Relaxed point defects in HgZn3O4 (Pmn21)

Each is one defect in a periodic cell, named by the atoms that it adds and removes. Nearby atoms may have rearranged, and its site needn't be the most stable one. Unless it was free, the lattice is the bulk crystal's, which may come from another functional.

One interstitial Cu atom (CuHg8O32Zn24), relaxed in r2SCAN with the lattice free:
65
Lattice="6.6607 -5.8233 5.4636 6.6607 5.8232 -5.4636 26.6428 0.0106 10.9386" pbc="T T T"
O 8.154 3.835 -3.558
O 4.847 1.987 -0.816
O 8.493 2.042 -0.8
O 11.494 2.042 -0.8
O 16.654 4.89 -0.482
Zn 14.962 3.826 -0.153
Hg 6.668 0.902 -0.027
Hg 13.318 0.902 -0.027
Zn 3.333 0.997 -0.035
Zn 9.993 1.199 0.156
O 5.172 -1.988 1.906
O 16.654 1.21 1.946
O 18.493 3.649 1.866
O 21.455 3.78 1.939
O 9.993 1.235 2.065
O 13.266 0.874 2.277
Zn 6.702 -1.048 2.693
Hg 9.993 -0.972 2.664
Zn 13.285 -1.048 2.693
Hg 16.654 -0.966 2.74
Zn 21.619 1.989 2.748
Hg 23.315 4.826 2.723
Zn 14.906 1.827 2.754
Zn 18.402 1.827 2.754
O 8.479 -3.836 4.647
O 13.341 -1.204 4.661
O 19.967 -1.204 4.661
O 21.796 2.042 4.702
O 24.833 2.042 4.702
O 16.654 -0.94 5.033
Zn 11.685 -1.997 5.311
O 29.975 4.92 5.293
Zn 14.989 -1.96 5.442
Zn 18.319 -1.96 5.442
Zn 23.315 1 5.401
Hg 20.013 0.914 5.504
Hg 26.616 0.914 5.504
Zn 28.291 3.786 5.476
O 21.476 -2.174 7.329
Cu 23.315 -2.231 7.339
O 18.514 -2.043 7.403
O 29.975 1.15 7.412
O 23.315 1.367 7.368
O 31.801 3.713 7.432
O 13.381 -4.949 7.741
O 26.606 0.882 7.794
Zn 18.35 -3.835 8.212
Zn 20.046 -1.071 8.165
Zn 26.584 -1.071 8.165
Zn 28.31 1.89 8.163
Zn 31.641 1.89 8.163
Zn 34.894 2.075 8.162
Hg 23.315 -0.233 8.75
O 26.609 -1.232 10.133
O 33.342 -1.232 10.133
O 21.795 -3.83 10.152
O 24.834 -3.83 10.152
O 29.975 -0.922 10.486
Zn 23.315 -4.827 10.912
Zn 24.999 -2.037 10.94
Zn 28.314 -1.95 10.88
Zn 31.637 -1.95 10.88
O 34.811 -2.111 12.896
O 26.684 -4.941 13.257
Zn 31.718 -3.748 13.626

One interstitial O atom (Hg8O33Zn24), relaxed in r2SCAN with the lattice free:
65
Lattice="6.7531 -5.819 5.3962 6.7011 5.7664 -5.3883 26.9147 -0.0696 10.8383" pbc="T T T"
O 8.249 3.737 -3.452
O 8.495 2.091 -0.778
O 11.576 2.043 -0.739
O 16.789 4.783 -0.449
Hg 13.319 0.816 -0.053
Zn 15.115 3.729 -0.084
Hg 6.729 0.904 -0.026
Zn 10.01 1.252 0.094
O 18.697 3.652 1.901
O 21.694 3.697 1.949
O 5.186 -2.076 1.952
O 8.205 -2.132 1.988
O 16.81 1.135 1.978
O 10.093 1.234 2.052
O 13.435 0.859 2.27
Hg 10.089 -0.988 2.571
Zn 6.711 -1.074 2.683
Zn 13.474 -1.08 2.669
Hg 16.84 -1.015 2.727
Zn 15.103 1.859 2.665
Zn 18.523 1.856 2.679
Zn 21.822 1.885 2.72
Hg 23.515 4.762 2.723
O 11.625 -3.839 4.629
O 13.442 -1.206 4.636
O 8.548 -3.877 4.665
O 20.188 -1.292 4.655
O 18.412 1.859 4.65
O 22.038 1.94 4.676
O 25.087 1.93 4.685
O 16.817 -0.944 5.016
Zn 11.774 -2.012 5.328
Zn 10.101 -4.814 5.396
Zn 18.494 -1.966 5.403
Zn 15.118 -1.928 5.379
Hg 20.265 0.802 5.45
Zn 23.558 0.91 5.371
Hg 26.897 0.842 5.46
Zn 28.413 3.645 5.466
O 21.646 -2.137 7.3
O 18.658 -2.07 7.361
O 23.521 1.112 7.353
O 30.252 1.103 7.387
O 32.128 3.637 7.37
O 13.493 -4.953 7.672
O 26.866 0.806 7.743
O 33.636 0.797 7.743
Hg 23.494 -1.126 7.852
Zn 18.564 -3.891 8.111
Zn 20.177 -1.096 8.115
Zn 26.91 -1.148 8.1
Zn 31.949 1.819 8.118
Zn 35.316 1.835 8.103
Zn 28.56 1.804 8.151
O 24.296 -0.955 9.95
O 22.047 -3.846 10.032
O 27.097 -1.31 10.057
O 33.589 -1.316 10.085
O 30.333 -0.996 10.414
Zn 23.577 -4.818 10.805
Zn 25.527 -2.214 10.821
Zn 28.725 -2.061 10.826
Zn 31.933 -2.074 10.83
O 36.557 -0.767 10.794
Zn 31.938 -3.979 13.521

One interstitial He atom (HeHg8O32Zn24), relaxed in r2SCAN with the lattice free:
65
Lattice="-6.6715 -5.7639 -5.3986 -6.7098 5.802 -5.3921 26.7795 -0.0824 10.7696" pbc="T T T"
O -10.077 1.192 -8.823
Hg -9.841 -1.012 -8.194
O -6.675 -1.167 -6.159
O -4.87 2.05 -6.169
O -3.333 -0.888 -5.816
Hg -6.671 -4.82 -5.408
Zn -4.996 -1.921 -5.444
Hg -6.712 0.978 -5.416
Zn -3.355 1.054 -5.424
Zn -5.017 3.862 -5.404
O -1.519 -2.028 -3.466
O 1.528 -2.027 -3.493
O -3.351 1.235 -3.457
O 3.343 1.17 -3.473
O -1.409 3.702 -3.529
O 0.005 -4.871 -3.127
O 0.019 0.889 -3.114
Zn -1.677 -3.85 -2.739
Zn 1.673 -3.838 -2.739
Zn 0.015 -1.053 -2.722
Hg 3.361 -0.967 -2.72
Hg -3.323 -0.909 -2.713
Zn -1.643 1.912 -2.723
Zn 1.68 1.939 -2.738
Zn 0.05 4.761 -2.723
O 4.876 -3.777 -0.806
O 0.014 -1.2 -0.754
O 6.731 -1.187 -0.78
O 1.83 2.021 -0.775
O 4.843 2.004 -0.778
O 8.527 2.007 -0.792
O 3.373 -0.925 -0.418
O 10.068 -0.919 -0.443
Zn 5.053 -1.956 -0.099
Zn 8.375 3.827 -0.057
Hg 6.686 -4.838 -0.004
Zn 8.405 -1.946 -0.04
Zn 3.331 1.017 -0.003
Hg 6.689 0.956 -0.026
Zn 10.044 1.018 -0.043
Zn 4.993 3.822 -0.031
O 11.868 -2.075 1.894
O 8.262 -2.041 1.923
O 14.94 -2.017 1.932
O 10.023 1.182 1.925
O 11.873 3.742 1.915
O 13.37 0.881 2.249
O 13.41 -4.887 2.251
Zn 15.072 -3.849 2.638
Zn 13.36 -1.082 2.647
Zn 11.722 1.915 2.63
Zn 15.04 1.953 2.638
Zn 11.73 -3.887 2.652
Hg 10.085 -0.947 2.684
Zn 13.392 4.742 2.653
He 15.082 -0.057 3.646
O 18.282 -3.808 4.599
O 13.369 -1.237 4.636
O 15.204 2.014 4.62
O 18.24 1.968 4.6
O 16.768 -0.967 4.931
Zn 18.415 -1.986 5.344
Zn 16.721 0.975 5.347
Zn 18.387 3.786 5.331
O 21.615 -2.053 7.287

One interstitial N atom (Hg8NO32Zn24, net moment 1.1 μB), relaxed in r2SCAN with the lattice free:
65
Lattice="-6.7634 5.8196 5.433 6.7114 5.7713 -5.4454 0.1129 -23.1703 -10.8426" pbc="T T T"
Zn 5.169 -15.43 -13.591
O 4.877 -9.508 -11.708
O 1.958 -15.287 -11.553
O 3.461 -12.482 -11.266
Zn 3.427 -10.525 -10.903
Zn 5.055 -7.733 -10.91
Zn 1.763 -13.46 -10.849
O -1.471 -19.386 -8.899
O -1.447 -13.581 -8.936
O 1.606 -13.542 -8.897
O 3.246 -10.374 -8.939
O 1.541 -7.807 -8.92
O 3.385 -4.574 -8.926
O 0.077 -16.434 -8.606
O 0.003 -10.677 -8.58
Zn -1.601 -15.4 -8.199
Zn 1.615 -9.621 -8.159
Zn 0.015 -6.79 -8.212
Zn 5.074 -3.899 -8.181
Hg -3.266 -18.282 -8.106
Zn 0.063 -12.606 -8.139
Hg 3.298 -6.666 -8.111
O 0.052 -7.018 -6.253
O 1.916 -3.736 -6.293
O -4.838 -15.335 -6.213
O 0.055 -12.774 -6.169
O -1.791 -9.532 -6.198
O 4.844 2.044 -6.225
O -3.333 -12.458 -5.872
O 3.37 -0.924 -5.882
Hg 0.087 -4.797 -5.589
Zn -1.622 -7.699 -5.463
Zn 1.695 -1.942 -5.486
Zn 3.338 1.014 -5.478
Zn 5.029 3.864 -5.477
Zn -4.955 -13.53 -5.425
Hg 0.024 -10.626 -5.418
Zn -3.301 -10.531 -5.436
O -1.473 -7.838 -3.485
N -0.509 -4.723 -3.503
O 1.521 -2.031 -3.509
O -1.617 -1.889 -3.503
O 1.561 3.684 -3.525
O 3.391 6.983 -3.506
O -0.008 0.904 -3.139
Zn -5.014 -9.561 -2.808
Zn 1.7 1.868 -2.762
Hg 3.366 4.823 -2.751
Hg -3.259 -6.673 -2.745
Zn -1.975 -3.643 -2.719
Zn -0.014 -1.049 -2.748
Zn 0.05 4.421 -2.6
O -4.892 -3.759 -0.775
O 0.012 -1.199 -0.777
O -1.85 2.024 -0.788
O -0.036 4.536 -0.676
O -3.371 -0.891 -0.398
Hg -0.05 6.762 -0.088
Zn -5.052 -1.93 -0.047
Hg -0.012 0.956 -0.023
Zn -3.384 1.06 -0.03
Zn -1.763 3.835 -0.013
O -3.389 6.981 1.919
O -6.291 0.687 2.727
Zn -4.788 2.123 2.804

One interstitial Ag atom (AgHg8O32Zn24), relaxed in r2SCAN with the lattice free:
65
Lattice="6.7366 -5.7687 5.4302 -6.7934 -5.8491 5.4144 -0.1266 -23.2636 10.8147" pbc="T T T"
O -1.585 -2.153 1.898
O 1.487 -2.023 1.895
Zn 1.617 -3.867 2.625
Zn -1.726 -3.962 2.666
O -0.059 -7.048 4.636
O -3.465 -6.745 4.979
O 3.267 -6.741 5.036
Hg -0.08 -10.701 5.226
Zn -1.764 -7.742 5.362
Zn 1.589 -7.74 5.48
O -1.632 -13.709 7.301
O 1.495 -13.701 7.276
O -3.461 -10.404 7.304
O 3.284 -10.457 7.446
O -0.084 -10.725 7.597
Zn -0.045 -12.729 7.927
Zn -1.768 -9.589 7.946
Zn -1.675 -15.527 8.071
Zn 1.572 -15.498 8.086
Hg 3.319 -12.647 8.097
Hg -3.34 -12.469 8.148
Zn 1.556 -9.725 8.113
O -0.108 -13.123 9.93
O -2.011 -15.525 10.021
O 1.763 -15.414 10.039
Ag -1.056 -11.278 9.997
O -0.094 -18.659 10.087
O 4.792 -15.331 10.073
O -4.959 -15.415 10.16
O 3.33 -18.31 10.349
O -3.497 -18.403 10.4
Zn -1.793 -19.411 10.773
Zn 1.662 -19.234 10.754
Hg -0.082 -16.462 10.804
Zn 3.295 -16.381 10.772
Zn -1.85 -13.742 10.798
Zn 1.611 -13.58 10.772
Zn -3.478 -16.502 10.902
Hg 0.614 -21.849 11.652
O -3.553 -22.09 12.745
O -1.585 -19.524 12.734
O 3.357 -22.043 12.756
O 1.519 -19.411 12.756
O -0.091 -16.562 13.103
O -0.348 -22.478 13.306
Hg -3.519 -24.261 13.435
Zn -0.218 -24.445 13.514
Hg 3.172 -24.22 13.537
Zn -1.937 -21.295 13.527
Zn -0.079 -18.506 13.51
Zn 2.129 -20.948 13.761
O 4.569 -26.896 15.34
O -1.97 -27.058 15.435
O 1.628 -27.043 15.402
O -5.012 -27.023 15.506
O -0.143 -24.507 15.484
Hg -0.142 -28.164 16.22
Zn -3.412 -28.094 16.177
Zn 3.116 -27.99 16.221
Zn -1.843 -25.242 16.184
Zn 1.576 -25.228 16.158
O -1.712 -31.023 18.137
O 1.336 -31.139 18.247
O -0.111 -28.179 18.525
Zn -0.18 -30.112 18.962
